Relaxed structures from a DFT study of a free-standing 1.47 nm diameter [110] nanowire of Al (Fm-3m); 30 atoms per repeat

They can include metastable forms, forms that only their symmetry keeps from distorting, and reference structures, such as a clean host or a free molecule. Many lattices were held, and may come from another functional.

A wire (30 Al atoms), relaxed in PBEsol:
30
Lattice="2.8202 0 0 0 25.1 0 0 -12.55 21.7372" pbc="T F F"
Al 0 5.441 5.015
Al 1.41 7.865 4.995
Al 1.41 3.032 5.14
Al 0 10.309 5.164
Al 1.41 1.356 7.391
Al 0 3.864 7.416
Al 1.41 6.3 7.366
Al 0 8.741 7.381
Al 1.41 11.282 7.412
Al 1.41 -0.207 9.72
Al 0 2.217 9.746
Al 1.41 4.63 9.705
Al 0 7.124 9.668
Al 1.41 9.569 9.677
Al 0 12.072 9.704
Al 0 0.478 12.033
Al 1.41 7.92 12.032
Al 0 10.333 11.991
Al 1.41 12.757 12.017
Al 1.41 2.981 12.06
Al 0 5.426 12.069
Al 1.41 1.268 14.326
Al 0 8.686 14.321
Al 1.41 11.194 14.347
Al 0 3.809 14.356
Al 1.41 6.25 14.371
Al 0 2.241 16.574
Al 1.41 9.518 16.597
Al 1.41 4.685 16.742
Al 0 7.109 16.722

A wire (30 Al atoms), relaxed in r2SCAN:
30
Lattice="2.8202 0 0 0 25.1 0 0 -12.55 21.7372" pbc="T F F"
Al 0 5.441 5.105
Al 1.41 7.842 5.084
Al 1.41 3.046 5.165
Al 0 10.27 5.219
Al 1.41 1.414 7.431
Al 0 3.864 7.443
Al 1.41 6.292 7.422
Al 0 8.71 7.425
Al 1.41 11.207 7.463
Al 1.41 -0.178 9.725
Al 0 2.243 9.737
Al 1.41 4.653 9.722
Al 0 7.096 9.707
Al 1.41 9.519 9.704
Al 0 11.986 9.734
Al 0 0.564 12.003
Al 1.41 3.031 12.033
Al 0 5.454 12.03
Al 1.41 7.897 12.016
Al 0 10.307 12
Al 1.41 12.728 12.012
Al 1.41 1.343 14.274
Al 0 3.84 14.312
Al 1.41 6.258 14.316
Al 0 8.686 14.294
Al 1.41 11.136 14.307
Al 0 2.28 16.518
Al 0 7.109 16.632
Al 1.41 9.504 16.573
Al 1.41 4.708 16.653
